Relaxed structures: Fm-3m Yb(111) on Fm-3m NbC(100)

5 cells of Yb(111) on 6 of NbC(100), with [1-21] along [011]; the film is strained by +0.4% and −3.4% in the plane and +0.4% along its normal. The learned potential PET-MAD placed the film on the substrate, for up to three pairs of terminations. DFT then relaxed up to 6 Å on each side of the interface, with the rest of the substrate held and the rest of the film rigid, and the same atoms of each slab alone.

The interface (C36Nb36Yb20), relaxed in r2SCAN+rVV10:
92
Lattice="-6.3287 0 0 -3.1643 -9.493 0 0 0 38.4" pbc="T T F"
C -6.325 -6.329 7.474
C -3.161 -6.329 7.474
C -6.325 -3.164 7.474
C -3.161 -3.164 7.474
C -6.325 0 7.474
C -3.161 0 7.474
Nb -7.907 -7.908 7.691
Nb -4.743 -7.908 7.691
Nb -7.907 -4.744 7.691
Nb -4.743 -4.744 7.691
Nb -4.743 -1.58 7.691
Nb -1.579 -1.58 7.691
C -7.909 -7.912 9.756
C -4.745 -7.912 9.756
Nb -6.327 -6.329 9.812
Nb -3.162 -6.329 9.812
C -7.909 -4.747 9.756
C -4.745 -4.747 9.756
Nb -6.327 -3.164 9.812
Nb -3.162 -3.164 9.812
C -4.745 -1.583 9.756
C -1.58 -1.583 9.756
Nb -6.327 0 9.812
Nb -3.162 0 9.812
Nb -7.911 -7.911 12.009
Nb -4.747 -7.911 12.009
C -6.329 -6.329 12.009
C -3.164 -6.329 12.009
Nb -4.747 -4.747 12.009
Nb -1.582 -4.747 12.009
C -6.329 -3.164 12.009
C -3.164 -3.164 12.009
Nb -4.747 -1.582 12.009
Nb -1.582 -1.582 12.009
C -3.164 0 12.009
C 0 0 12.009
C -7.91 -7.911 14.228
C -4.748 -7.911 14.213
C -4.746 -4.745 14.213
C -1.583 -4.746 14.228
C -4.747 -1.583 14.222
C -1.582 -1.581 14.221
Nb -6.331 -6.325 14.262
Nb -3.162 -6.331 14.262
Nb -6.331 -3.163 14.263
Nb -3.163 -3.163 14.262
Nb -6.328 0 14.263
Nb -3.167 -0.001 14.262
Nb -7.915 -7.907 16.449
Nb -4.745 -7.916 16.445
Nb -1.584 -4.751 16.45
Nb -4.747 -4.742 16.445
C -6.323 -6.33 16.482
C -3.171 -6.328 16.481
C -6.327 -3.165 16.49
C -3.168 -3.163 16.491
Nb -4.75 -1.576 16.459
Nb -1.581 -1.588 16.459
C -3.163 0 16.492
C -0.004 0 16.49
Nb -6.332 -9.482 18.577
Nb -3.169 -9.487 18.578
Nb -6.323 -6.328 18.562
Nb -3.173 -6.329 18.563
Nb -6.33 -3.174 18.578
Nb -3.166 -3.17 18.578
C -4.747 -7.91 18.752
C -4.749 -4.747 18.753
C -4.749 -1.579 18.815
C -1.583 -1.586 18.812
C -7.914 -7.907 18.942
C -1.584 -4.751 18.938
Yb -4.727 -8.127 21.193
Yb -7.908 -6.312 21.187
Yb -4.728 -4.517 21.194
Yb -1.574 -2.336 21.205
Yb -4.739 -0.806 21.206
Yb -7.065 -8.237 24.17
Yb -3.898 -6.324 24.207
Yb -7.066 -4.413 24.171
Yb -3.899 -2.55 24.193
Yb -0.734 -0.607 24.193
Yb -3.054 -8.233 27.145
Yb -6.219 -6.334 27.145
Yb -3.054 -4.436 27.145
Yb -6.219 -2.537 27.145
Yb -3.054 -0.638 27.145
Yb -5.224 -8.233 30.318
Yb -8.389 -6.334 30.318
Yb -5.224 -4.435 30.318
Yb -2.06 -2.537 30.318
Yb -5.224 -0.638 30.318

The strained slab of Fm-3m Yb(111) alone (Yb20), relaxed in r2SCAN+rVV10:
20
Lattice="-6.3287 0 0 -3.1643 -9.493 0 0 0 23.04" pbc="T T F"
Yb -5.024 -8.202 7.272
Yb -8.188 -6.303 7.272
Yb -5.024 -4.405 7.272
Yb -1.859 -2.506 7.272
Yb -5.023 -0.608 7.272
Yb -7.247 -8.211 10.175
Yb -4.083 -6.312 10.175
Yb -7.247 -4.414 10.175
Yb -4.083 -2.515 10.175
Yb -0.918 -0.617 10.175
Yb -3.156 -8.228 13.132
Yb -6.321 -6.329 13.132
Yb -3.156 -4.431 13.132
Yb -6.321 -2.532 13.132
Yb -3.156 -0.633 13.132
Yb -5.326 -8.228 16.305
Yb -2.162 -6.329 16.305
Yb -5.326 -4.431 16.305
Yb -2.162 -2.532 16.305
Yb -5.326 -0.633 16.305
